Relaxed point defects in KInGe4Se9S (C2)

Each is one defect in a periodic cell, named by the atoms that it adds and removes. Nearby atoms may have rearranged, and its site needn't be the most stable one. Unless it was free, the lattice is the bulk crystal's, which may come from another functional.

Ge in place of one Se atom (Ge13In3K3S3Se26, charge -1, atomic moments summing to 0.6 μB), loosely relaxed in r2SCAN+rVV10:
48
Lattice="5.9892 -7.9974 -0.0591 5.9892 7.9974 -0.0591 5.8086 0 17.6419" pbc="T T T"
Se 6.206 5.1 0.07
K 6.046 0.208 0.194
Ge 1.869 1.449 0.64
Se 3.701 2.947 0.555
Se 10.011 0.117 1.394
Ge 5.999 6.694 1.84
Se 6.788 -2.651 2.118
In 9.102 -3.764 2.68
Ge 1.448 0.468 2.893
Se 3.954 -0.184 3.17
Se 11.207 -2.582 3.605
Ge 6.305 -1.348 4.016
Se 8.446 -0.364 4.707
Se 8.384 -5.044 4.895
Ge 4.02 1.291 5.065
S 5.922 2.417 5.372
Se 5.687 -2.863 5.791
K 11.772 0.038 5.923
Ge 7.535 1.147 6.243
Se 9.346 2.61 6.526
Se 3.268 0.093 6.983
Ge 5.133 -1.326 7.469
Se 12.556 -2.739 8.033
Se 6.877 0.083 8.264
In 8.754 3.955 8.655
Se 10.505 -0.042 9.224
Se 10.791 5.407 9.35
Ge 12.311 -1.404 9.932
Se 14.241 -0.093 10.428
Se 8.216 2.631 10.844
Ge 10.113 1.321 11.148
S 11.826 2.677 11.606
Se 11.769 -2.823 11.729
K 5.847 -0.008 11.931
Ge 13.496 1.309 12.185
Se 9.432 -5.39 12.485
Se 9.355 0.051 12.994
Ge 11.254 -1.31 13.466
Se 6.861 -2.68 14.097
Se 13.052 0.068 14.16
In 8.945 -4.081 14.711
Se 16.702 -0.142 15.188
Se 11.025 -2.645 15.35
Ge 6.593 -1.407 16.052
Se 8.493 -0.079 16.59
Se 14.373 2.524 16.762
Ge 16.342 1.297 17.075
S 12.043 -5.28 17.3

Ge in place of one K atom (Ge13In3K2S3Se27, charge +1), loosely relaxed in r2SCAN+rVV10:
48
Lattice="5.9892 -7.9974 -0.0591 5.9892 7.9974 -0.0591 5.8086 0 17.6419" pbc="T T T"
Ge 1.497 1.476 0.24
Se 3.648 2.305 0.84
Se 9.615 0.131 1.19
Ge 3.716 -0.316 1.284
Ge 11.427 -1.347 1.508
Se 7.038 -2.619 2.071
Se 1.291 0.149 2.286
In 9.067 -4.015 2.891
Se 5.26 0.459 3.318
Se 5.25 5.319 3.472
Ge 6.724 -1.348 4.006
Se 8.641 -0.12 4.654
Se 8.49 -5.322 5.044
Ge 4.399 1.372 5.421
Se 5.811 -2.843 5.556
S 6.103 2.671 6.01
K 12.01 0.017 6.13
Ge 7.786 1.249 6.399
Se 9.672 2.574 6.67
Se 3.533 -0.131 7
Ge 5.476 -1.447 7.451
Se 7.293 -0.167 8.238
Se 6.843 5.322 8.209
In 8.983 3.977 8.759
Se 5.206 -2.768 9.339
Se 10.649 -0.166 9.276
Ge 12.479 -1.424 10.095
Se 14.381 -0.064 10.507
Se 8.274 2.571 10.793
Ge 10.176 1.276 11.122
S 11.859 2.668 11.531
K 5.855 0.017 11.58
Se 12.015 -2.833 11.934
Ge 13.548 1.36 12.209
Se 9.434 -5.241 12.399
Se 9.329 -0.023 12.888
Ge 11.289 -1.209 13.494
Se 6.619 -2.693 13.906
Se 12.962 0.287 14.242
In 8.861 -3.917 14.543
Se 16.497 0.03 14.956
Se 10.748 -2.386 15.433
Ge 6.268 -1.378 15.769
Se 8.208 -0.01 16.282
Se 14.169 2.681 16.604
Ge 16.025 1.349 16.879
S 11.68 -5.142 17.394
Se 11.799 5.153 17.51

Ge in place of one In atom (Ge13In2K3S3Se27, charge -1), loosely relaxed in r2SCAN+rVV10:
48
Lattice="5.9892 -7.9974 -0.0591 5.9892 7.9974 -0.0591 5.8086 0 17.6419" pbc="T T T"
Se 5.96 5.161 -0.036
K 5.906 0.047 0.072
Ge 1.753 1.347 0.48
Se 3.632 2.652 0.673
Se 9.519 -0.039 1.116
Ge 11.461 -1.328 1.663
Se 6.66 -2.611 2.161
Se 1.254 0.086 2.433
Ge 8.964 -3.916 2.831
Se 4.684 0.079 3.404
Se 11.215 -2.574 3.577
Ge 6.422 -1.36 4.075
Se 8.387 -0.114 4.65
Se 8.319 -5.326 5.033
Ge 4.187 1.349 5.354
K 12.021 0.082 5.656
Se 5.863 -2.848 5.834
S 5.916 2.665 5.896
Ge 7.586 1.277 6.378
Se 9.488 2.614 6.623
Se 3.434 -0.016 7.149
Ge 5.353 -1.344 7.569
Se 6.747 5.329 8.117
Se 7.147 -0.001 8.348
In 8.901 4.002 8.732
Se 10.676 0.048 9.161
Se 11.027 5.327 9.412
Ge 12.416 -1.347 9.946
Se 14.356 -0.078 10.489
Se 8.308 2.656 10.891
Ge 10.177 1.295 11.134
Se 11.819 -2.829 11.68
K 5.88 0.039 11.747
S 11.862 2.648 11.684
Ge 13.545 1.293 12.233
Se 9.436 -5.347 12.515
Se 9.354 -0.028 12.915
Ge 11.282 -1.328 13.417
Se 6.689 -2.68 14.006
Se 13.06 0.031 14.189
In 8.833 -3.987 14.66
Se 16.588 0.009 15.013
Se 10.974 -2.654 15.3
Ge 6.369 -1.37 15.921
Se 8.305 -0.081 16.383
Se 14.245 2.636 16.72
Ge 16.135 1.295 16.983
S 11.83 -5.324 17.512

In in place of one S atom (Ge12In4K3S2Se27, charge +1), relaxed in r2SCAN+rVV10:
48
Lattice="5.9892 -7.9974 -0.0591 5.9892 7.9974 -0.0591 5.8086 0 17.6419" pbc="T T T"
Se 5.927 4.8 -0.055
K 6.138 1.292 0.173
Ge 1.247 0.881 0.486
Se 2.886 2.611 0.656
Se 9.466 -0.395 0.898
Ge 5.303 6.274 1.702
Se 6.905 -2.359 2.153
Se 6.996 7.744 2.489
In 8.682 -4.136 2.913
Se 4.593 0.212 3.287
Se 4.982 4.924 3.554
Ge 6.399 -1.109 4.075
Se 8.298 0.247 4.463
Se 8.113 -5.431 5.061
Ge 4.102 1.338 5.344
Se 5.861 -2.701 5.704
K 11.716 -0.087 5.82
S 5.736 2.73 5.977
Ge 7.533 1.454 6.352
Se 9.428 2.78 6.594
Se 3.369 -0.063 7.091
Ge 5.359 -1.275 7.523
Se 12.644 -2.653 8.104
Se 7.197 0.037 8.227
In 8.873 4.119 8.744
Se 10.622 0.112 9.253
Se 5.095 -2.636 9.382
Ge 12.384 -1.292 9.971
Se 14.408 -0.164 10.47
Se 8.379 2.836 10.945
Ge 10.267 1.499 11.159
S 12.1 2.73 11.527
K 6.184 -0.112 11.706
Se 11.758 -2.697 11.764
Ge 13.7 1.303 12.164
Se 9.708 -5.494 12.466
Se 9.493 0.33 13.073
Ge 11.351 -1.09 13.417
Se 12.745 4.86 14.002
Se 13.217 0.148 14.189
In 9.081 -4.156 14.568
Se 10.816 7.769 15.029
Se 10.827 -2.351 15.312
Ge 12.455 6.248 15.841
Se 8.318 -0.461 16.639
Se 15.027 2.689 16.898
Ge 16.595 0.899 17.047
In 11.884 -3.994 17.493

In in place of one S atom (Ge12In4K3S2Se27, charge -1), loosely relaxed in r2SCAN+rVV10:
48
Lattice="5.9892 -7.9974 -0.0591 5.9892 7.9974 -0.0591 5.8086 0 17.6419" pbc="T T T"
Ge 1.763 1.462 0.464
Se 3.943 2.377 0.909
Se 9.461 0.148 1.213
Ge 11.396 -1.176 1.599
Se 6.901 -2.798 2.247
Se 1.308 0.034 2.433
In 9.177 -4.064 2.74
Se 4.9 -0.107 3.419
Se 11.097 -2.517 3.502
Ge 6.635 -1.496 4.27
Se 8.516 -5.321 4.947
Se 8.578 -0.233 4.902
Ge 4.352 1.263 5.293
K 12.121 0.148 5.562
S 6.045 2.614 5.809
Se 6.004 -2.908 6.074
Ge 7.688 1.268 6.481
Se 9.543 2.676 6.668
Se 3.479 -0.02 7.08
Ge 5.376 -1.319 7.691
Se 6.782 5.406 7.986
Se 7.081 0.113 8.484
In 8.881 4.073 8.754
Se 10.713 0.159 9.045
Se 10.956 5.423 9.551
Ge 12.37 -1.322 9.839
Se 14.303 -0.086 10.465
Se 8.262 2.698 10.875
Ge 10.112 1.288 11.07
Se 11.674 -2.896 11.447
S 11.768 2.613 11.753
K 5.746 0.17 11.915
Ge 13.455 1.242 12.225
Se 9.298 -5.348 12.549
Se 9.232 -0.149 12.723
Ge 11.159 -1.461 13.262
Se 6.625 -2.529 13.985
Se 12.965 -0.157 14.09
In 8.594 -4.033 14.709
Se 16.583 0.216 15.053
Se 10.88 -2.797 15.219
Ge 6.349 -1.188 15.9
Se 8.37 -0.041 16.382
Se 13.874 2.475 16.612
Ge 16.054 1.589 17.065
Se 11.66 5.309 17.539
In 11.877 -4.397 17.571
K 11.882 -0.181 17.567

In in place of one Se atom (Ge12In4K3S3Se26, charge +1), loosely relaxed in r2SCAN+rVV10:
48
Lattice="5.9892 -7.9974 -0.0591 5.9892 7.9974 -0.0591 5.8086 0 17.6419" pbc="T T T"
Ge 2.059 1.56 0.36
Se 3.858 3.097 0.356
Se 6.615 5.258 0.572
Se 10.128 0.344 1.694
Se 6.782 -2.646 1.971
Ge 5.851 6.737 2.259
In 9.088 -3.781 2.497
In 1.843 0.373 2.691
Se 4.583 0.104 3.115
Se 10.971 -2.665 3.868
Ge 6.319 -1.447 3.903
Se 8.075 -5.592 4.408
Se 7.999 0.154 4.377
Ge 4.015 1.212 5.203
Se 5.776 -2.9 5.645
S 5.501 2.66 5.928
K 11.178 -0.072 6.014
Ge 7.276 1.338 6.307
Se 9.164 2.679 6.49
Se 3.126 -0.316 6.747
Ge 5.15 -1.442 7.42
Se 6.726 5.403 8.049
Se 6.878 -0.022 8.194
In 8.752 3.934 8.748
Se 10.946 5.221 9.246
Se 10.529 -0.01 9.254
Ge 12.393 -1.316 9.919
Se 14.304 0.034 10.338
Se 8.199 2.58 10.876
Ge 10.144 1.334 11.179
Se 11.847 -2.815 11.643
S 11.848 2.7 11.662
Ge 13.564 1.352 12.162
K 5.768 -0.139 12.291
Se 9.491 -5.359 12.56
Se 9.433 0.028 13.012
Ge 11.333 -1.345 13.407
Se 13.186 -0.011 14.07
Se 12.707 5.125 14.366
In 8.983 -4.087 14.777
Se 11.09 -2.654 15.313
Se 16.592 -0.354 15.567
Ge 6.632 -1.454 16.282
Se 8.524 -0.002 16.335
Se 14.435 2.551 16.892
Ge 16.402 1.346 17.218
S 12.1 -5.217 17.258
K 11.961 0.177 17.328

In in place of one Se atom (Ge12In4K3S3Se26, charge -1), loosely relaxed in r2SCAN+rVV10:
48
Lattice="5.9892 -7.9974 -0.0591 5.9892 7.9974 -0.0591 5.8086 0 17.6419" pbc="T T T"
Ge 1.677 1.257 0.414
Se 3.569 2.622 0.759
Ge 10.743 -1.216 1.258
Se 9.293 0.837 1.639
In 7.62 4.948 1.613
Se 6.788 -2.745 2.096
Se 0.956 -0.092 2.228
In 8.961 -4.011 2.817
Se 4.65 -0.094 3.232
Se 10.998 -2.533 3.387
Ge 6.412 -1.474 4.008
Se 8.36 -0.277 4.647
Se 8.288 -5.417 4.899
Ge 4.182 1.235 5.173
K 11.905 0.021 5.515
S 5.915 2.574 5.591
Se 5.829 -2.9 5.792
Ge 7.552 1.217 6.281
Se 9.443 2.584 6.411
Se 3.401 -0.082 6.966
Ge 5.322 -1.377 7.528
Se 6.805 5.291 7.927
Se 7.019 0.083 8.287
In 8.948 3.959 8.572
Se 10.755 0.007 8.981
Se 11 5.303 9.353
Ge 12.501 -1.386 9.769
Se 14.426 -0.155 10.393
Se 8.323 2.555 10.675
Ge 10.205 1.221 10.961
Se 11.845 -2.86 11.497
S 11.861 2.574 11.595
Ge 13.583 1.241 12.1
Se 9.434 -5.356 12.438
Se 9.339 -0.199 12.648
Ge 11.298 -1.391 13.264
Se 6.58 -2.422 14.026
Se 13.073 -0.041 14.042
K 6.512 1.777 14.061
In 8.642 -3.849 14.41
Se 10.946 -2.756 15.11
Se 16.34 -0.273 15.609
Se 8.266 -0.099 16.317
Ge 12.336 6.237 16.328
Se 14.122 2.848 16.547
Ge 15.947 1.474 17.173
S 11.861 -5.289 17.348
K 11.992 0.13 17.55

In in place of one Se atom (Ge12In4K3S3Se26, charge -3), loosely relaxed in r2SCAN+rVV10:
48
Lattice="5.9892 -7.9974 -0.0591 5.9892 7.9974 -0.0591 5.8086 0 17.6419" pbc="T T T"
Se 3.571 2.835 0.435
K 5.95 0.279 0.56
Ge 1.661 1.387 0.749
Se 9.54 -0.061 0.946
Ge 5.736 6.724 1.448
Se 6.827 -2.683 2.26
In 9.086 -3.881 2.577
Se 3.822 -0.368 3.172
In 7.102 -7.461 3.282
Se 5.206 5.344 3.343
Ge 6.568 -1.222 4.181
Se 8.604 -5.159 4.9
Se 9.031 -0.55 4.962
Ge 4.201 1.105 4.951
S 6.173 2.178 5.217
Se 6.001 -2.96 5.954
Ge 7.839 1.006 6.214
K 11.975 0.239 6.462
Se 9.49 2.68 6.611
Se 3.499 0.035 6.994
Ge 5.346 -1.397 7.518
Se 12.561 -2.796 8.148
Se 7.001 0.134 8.311
In 8.857 4 8.702
Se 10.388 -0.198 9.402
Se 10.836 5.49 9.486
Ge 12.295 -1.464 10.043
Se 14.217 -0.115 10.454
Se 8.256 2.677 10.901
Ge 10.11 1.313 11.243
S 11.852 2.658 11.566
K 5.927 0.109 11.717
Se 11.795 -2.815 11.898
Ge 13.513 1.309 12.213
Se 9.392 -5.3 12.386
Se 9.385 0.192 13.185
Ge 11.251 -1.245 13.589
Se 6.86 -2.493 13.806
Se 13.089 0.105 14.212
In 8.85 -3.927 14.602
Se 16.748 0.19 14.847
Se 10.99 -2.653 15.404
Ge 6.416 -1.315 15.827
Se 8.309 -0.127 16.61
Se 14.193 2.652 16.576
Ge 16.134 1.354 16.9
Se 11.465 5.116 17.203
S 11.809 -5.265 17.38

In in place of one Se atom (Ge12In4K3S3Se26, charge +2, atomic moments summing to 0.6 μB), loosely relaxed in r2SCAN+rVV10:
48
Lattice="5.9892 -7.9974 -0.0591 5.9892 7.9974 -0.0591 5.8086 0 17.6419" pbc="T T T"
Ge 2.124 1.623 0.26
Se 3.915 3.132 0.374
Se 6.656 5.311 0.411
Se 10.083 0.279 1.616
Se 6.885 -2.57 1.986
Ge 5.86 6.751 2.101
In 9.139 -3.767 2.55
In 1.942 0.347 2.631
Se 4.625 0.146 3.122
Se 11.16 -2.683 3.77
Ge 6.357 -1.414 3.93
Se 8.063 -5.606 4.36
Se 7.979 0.244 4.396
Ge 3.998 1.221 5.226
Se 5.79 -2.889 5.636
S 5.44 2.7 5.983
K 10.974 -0.218 6.133
Ge 7.243 1.403 6.35
Se 9.149 2.7 6.579
Se 3.096 -0.345 6.725
Ge 5.124 -1.458 7.421
Se 6.733 5.402 8.105
Se 6.843 -0.021 8.19
In 8.734 3.917 8.857
Se 10.961 5.201 9.255
Se 10.441 -0.065 9.373
Ge 12.347 -1.337 9.975
Se 14.223 0.074 10.333
Se 8.159 2.556 10.981
Ge 10.095 1.303 11.288
Se 11.893 -2.851 11.717
S 11.775 2.68 11.78
K 5.592 -0.232 11.875
Ge 13.529 1.352 12.197
Se 9.467 -5.361 12.53
Se 9.38 -0.118 13.057
Ge 11.362 -1.385 13.471
Se 13.178 -0.007 14.119
Se 12.767 5.179 14.247
In 9.005 -4.098 14.742
Se 11.093 -2.685 15.388
Se 16.66 -0.221 15.419
Ge 6.645 -1.389 16.126
Se 8.603 0.011 16.321
Se 14.45 2.576 16.883
Ge 16.392 1.342 17.179
S 12.086 -5.199 17.402
K 12.112 0.129 17.399

In in place of one Se atom (Ge12In4K3S3Se26, charge -2, atomic moments summing to 0.6 μB), relaxed in r2SCAN+rVV10:
48
Lattice="5.9892 -7.9974 -0.0591 5.9892 7.9974 -0.0591 5.8086 0 17.6419" pbc="T T T"
Se 6.123 5.169 0.083
Se 3.615 3.044 0.299
K 6.125 0.252 0.419
Ge 1.753 1.583 0.52
Se 9.7 0.167 1.327
Ge 5.722 6.784 1.879
Se 6.829 -2.685 2.383
In 9.094 -3.871 2.552
Se 3.978 -0.43 2.855
In 1.476 0.541 2.961
Se 11.107 -2.676 3.581
Ge 6.573 -1.422 4.437
Se 8.546 -5.511 4.667
Ge 4.331 0.813 4.812
Se 8.909 -0.558 5.057
S 6.08 2.159 5.153
Se 6.345 -3.181 6.219
K 11.954 0.422 6.22
Ge 7.734 1.069 6.251
Se 9.389 2.754 6.529
Se 3.484 -0.386 6.689
Ge 5.416 -1.523 7.555
Se 12.578 -2.64 8.037
Se 6.852 0.222 8.33
In 8.788 4.053 8.665
Se 10.396 -0.064 9.247
Se 10.755 5.505 9.535
Ge 12.276 -1.331 9.94
Se 14.183 0.028 10.38
Se 8.151 2.689 10.818
Ge 10.037 1.362 11.13
S 11.75 2.729 11.558
Se 11.769 -2.741 11.757
K 5.787 0.058 11.965
Ge 13.428 1.386 12.167
Se 9.35 -5.291 12.454
Se 9.274 0.154 13.017
Ge 11.179 -1.21 13.461
Se 6.728 -2.618 14.075
Se 12.972 0.177 14.157
In 8.843 -3.973 14.674
Se 16.528 -0.134 15.163
Se 10.967 -2.599 15.309
Ge 6.451 -1.347 16.048
Se 8.346 0.006 16.479
Se 14.225 2.581 16.673
Ge 16.178 1.336 17.037
S 11.844 -5.197 17.184

In in place of one K atom (Ge12In4K2S3Se27, charge +2), loosely relaxed in r2SCAN+rVV10:
48
Lattice="5.9892 -7.9974 -0.0591 5.9892 7.9974 -0.0591 5.8086 0 17.6419" pbc="T T T"
Se 6.28 5.094 0.01
Ge 1.558 1.564 0.162
Se 3.67 2.598 0.78
Se 9.538 -0.093 0.918
In 3.691 -0.035 1.431
Ge 11.448 -1.331 1.486
Se 6.966 -2.703 2.163
Se 1.101 0.347 2.266
In 9.105 -3.946 2.925
Se 11.229 -2.566 3.467
Se 4.35 -0.741 3.803
Ge 6.659 -1.532 4.138
Se 8.257 0.17 4.362
Se 8.223 -5.519 4.801
Ge 4.097 1.248 5.424
S 5.79 2.631 5.573
Se 6.255 -2.867 6.024
K 11.511 -0.069 6.113
Ge 7.568 1.434 6.264
Se 9.402 2.849 6.44
Se 3.446 -0.1 7.212
Ge 5.474 -1.31 7.639
Se 12.642 -2.721 8.167
Se 7.184 0.205 8.243
In 8.913 4.093 8.713
Se 10.565 -0.054 9.372
Se 5.114 -2.648 9.487
Ge 12.355 -1.428 10.095
Se 14.354 -0.242 10.563
Se 8.36 2.78 10.866
Ge 10.23 1.446 11.201
S 12.035 2.691 11.56
K 6.062 0.061 11.677
Se 11.758 -2.793 11.936
Ge 13.62 1.257 12.233
Se 9.581 -5.434 12.41
Se 9.38 0.237 13.042
Ge 11.249 -1.137 13.537
Se 6.781 -2.744 13.912
Se 13.055 0.182 14.271
In 8.997 -4.018 14.475
Se 10.944 -7.949 15.008
Se 10.676 -2.311 15.503
Ge 6.513 -1.534 15.848
Se 8.592 -0.168 16.478
Se 14.229 2.563 16.473
Ge 16.116 1.304 16.812
S 11.686 -5.11 17.331

In in place of one K atom (Ge12In4K2S3Se27, charge +1, atomic moments summing to 0.6 μB), relaxed in r2SCAN+rVV10:
48
Lattice="5.9892 -7.9974 -0.0591 5.9892 7.9974 -0.0591 5.8086 0 17.6419" pbc="T T T"
Ge 1.574 1.435 0.357
Se 3.621 2.548 0.774
In 4.207 -0.314 1.031
Se 9.543 -0.063 1.013
Ge 11.439 -1.375 1.479
Se 6.867 -2.669 2.241
Se 1.281 0.04 2.288
In 9.017 -3.994 2.872
Se 5.178 5.354 3.483
Se 4.405 -0.496 3.805
Ge 6.583 -1.461 4.217
Se 8.297 0.144 4.469
Se 8.242 -5.451 4.883
Ge 4.153 1.332 5.455
S 5.853 2.717 5.677
K 11.649 -0.107 5.951
Se 6.218 -2.813 6.103
Ge 7.598 1.457 6.325
Se 9.475 2.825 6.485
Se 3.463 0.052 7.3
Ge 5.447 -1.232 7.69
Se 6.714 5.286 8.183
Se 7.181 0.251 8.319
In 8.967 4.108 8.716
Se 10.63 -0.036 9.265
Se 5.103 -2.572 9.548
Ge 12.39 -1.416 10.042
Se 14.373 -0.234 10.584
Se 8.378 2.771 10.853
Ge 10.231 1.399 11.135
S 12.01 2.674 11.51
K 6.026 0.141 11.743
Se 11.782 -2.808 11.85
Ge 13.593 1.272 12.226
Se 9.517 -5.382 12.428
Se 9.393 0.158 12.957
Ge 11.262 -1.211 13.505
Se 6.725 -2.721 13.887
Se 13.014 0.183 14.249
In 8.925 -4.004 14.533
Se 16.681 0.014 14.936
Se 10.792 -2.45 15.43
Ge 6.379 -1.467 15.792
Se 8.305 -0.018 16.318
Se 14.231 2.621 16.587
Ge 16.089 1.294 16.863
S 11.728 -5.223 17.437
Se 11.895 5.083 17.521

In in place of one Ge atom (Ge11In4K3S3Se27, charge -1), relaxed in r2SCAN+rVV10:
48
Lattice="5.9892 -7.9974 -0.0591 5.9892 7.9974 -0.0591 5.8086 0 17.6419" pbc="T T T"
S 5.912 -5.341 -0.055
K 5.934 0.224 0.036
Ge 1.629 1.327 0.57
Se 3.496 2.725 0.798
Se 9.231 -0.044 0.906
In 11.318 -1.459 1.542
Se 6.815 -2.722 2.304
Se 1.212 0.098 2.507
In 8.964 -4.061 2.985
Se 4.644 -0.093 3.457
Se 11.053 -2.79 3.686
Ge 6.475 -1.408 4.18
Se 8.41 -0.112 4.67
Se 8.326 -5.423 5.135
Ge 4.221 1.237 5.393
K 11.962 -0.051 5.593
Se 5.934 -2.892 5.942
S 5.926 2.572 5.931
Ge 7.62 1.227 6.442
Se 9.486 2.612 6.656
Se 3.461 -0.08 7.204
Ge 5.387 -1.381 7.66
Se 6.761 5.357 8.112
Se 7.207 -0.062 8.406
In 8.89 4.014 8.763
Se 10.755 0.142 9.133
Se 11.018 5.317 9.496
Ge 12.448 -1.298 9.935
Se 14.386 -0.028 10.482
Se 8.337 2.678 10.922
Ge 10.235 1.342 11.141
Se 11.869 -2.79 11.66
K 5.871 0.21 11.725
S 11.894 2.707 11.723
Ge 13.59 1.353 12.227
Se 9.466 -5.257 12.431
Se 9.409 -0.028 12.87
Ge 11.353 -1.286 13.41
Se 6.865 -2.422 13.804
Se 13.129 0.071 14.176
In 8.872 -3.875 14.572
Se 16.66 0.165 14.901
Se 11.036 -2.611 15.286
Ge 6.362 -1.31 15.81
Se 8.282 -0.033 16.459
Se 14.22 2.772 16.604
Ge 16.022 1.314 16.92
Se 11.657 5.039 17.225

One K vacancy (Ge24In6K5S6Se54, charge -1), relaxed in r2SCAN+rVV10:
95
Lattice="12.0385 -7.9974 -6.0185 12.0385 7.9974 -6.0185 11.858 0 11.6824" pbc="T T T"
Se 25.271 0.016 -9.548
Ge 18.587 -1.349 -7.824
Se 20.514 -0.048 -7.304
Se 14.429 2.634 -6.917
Ge 16.302 1.29 -6.639
Se 18.038 -2.843 -6.088
K 24.007 0.087 -6.136
S 17.996 2.641 -6.088
S 12.043 -5.331 -6.02
Ge 13.724 -6.685 -5.467
Ge 19.691 1.307 -5.549
Se 21.57 2.672 -5.314
Se 15.606 -5.344 -5.191
Se 27.519 -0.045 -4.981
Se 15.495 -0.113 -4.918
Ge 17.441 -1.334 -4.368
Ge 11.464 6.638 -4.289
Se 24.853 -2.632 -3.862
Se 12.897 -2.592 -3.782
Se 18.856 5.369 -3.83
Se 31.207 0.034 -3.703
Se 19.224 0.025 -3.598
Se 7.267 0.012 -3.447
In 20.993 4.034 -3.182
In 14.979 -3.945 -3.084
In 8.993 4.004 -3.045
Se 22.742 0.021 -2.731
Se 10.841 0.143 -2.648
Se 17.141 -2.64 -2.456
Se 11.114 5.368 -2.373
Se 5.155 -2.63 -2.304
Ge 24.52 -1.335 -1.954
Ge 12.553 -1.296 -1.885
Ge 18.534 6.65 -1.913
Se 26.444 -0.037 -1.446
Se 14.494 -0.032 -1.317
Se 2.493 -0.049 -1.204
Se 20.384 2.674 -1.059
Se 14.404 -5.328 -0.955
Se 8.433 2.694 -0.873
Ge 22.265 1.324 -0.789
Ge 16.282 -6.68 -0.722
Ge 10.313 1.323 -0.667
K 29.939 0.104 -0.28
S 23.955 2.679 -0.286
S 17.971 -5.332 -0.178
Se 11.967 -2.802 -0.155
Se 23.962 -2.801 -0.198
K 17.972 0.051 -0.178
Se 17.963 5.158 -0.178
K 6.003 0.103 -0.075
S 11.987 2.679 -0.069
Ge 25.626 1.321 0.314
Ge 19.657 -6.684 0.367
Ge 13.673 1.32 0.435
Se 27.507 2.689 0.518
Se 21.537 -5.333 0.6
Se 15.554 2.669 0.706
Se 33.449 -0.041 0.85
Se 21.448 -0.021 0.97
Se 9.497 -0.028 1.099
Ge 23.384 -1.295 1.535
Ge 11.417 -1.334 1.603
Ge 17.403 6.652 1.558
Se 30.78 -2.633 1.947
Se 24.821 5.367 2.016
Se 18.793 -2.643 2.1
Se 25.101 0.14 2.295
Se 13.2 0.016 2.378
In 20.956 -3.946 2.725
In 26.943 4.006 2.685
In 14.943 4.034 2.826
Se 28.68 0.02 3.091
Se 16.72 0.029 3.241
Se 4.735 0.038 3.347
Se 23.037 -2.593 3.429
Se 11.082 -2.632 3.51
Se 17.079 5.373 3.475
Ge 24.475 6.637 3.933
Ge 18.497 -1.337 4.012
Se 8.421 -0.055 4.632
Se 20.45 -0.128 4.566
Se 20.335 -5.34 4.836
Se 14.373 2.678 4.963
Ge 22.217 -6.682 5.11
Ge 16.251 1.31 5.192
Se 17.89 -2.844 5.73
S 17.952 2.638 5.729
Se 23.894 5.144 5.662
K 11.938 0.084 5.782
Ge 19.642 1.281 6.282
Se 21.514 2.625 6.563
Se 15.431 -0.037 6.954
Ge 17.353 -1.348 7.469
Se 10.671 0.02 9.191
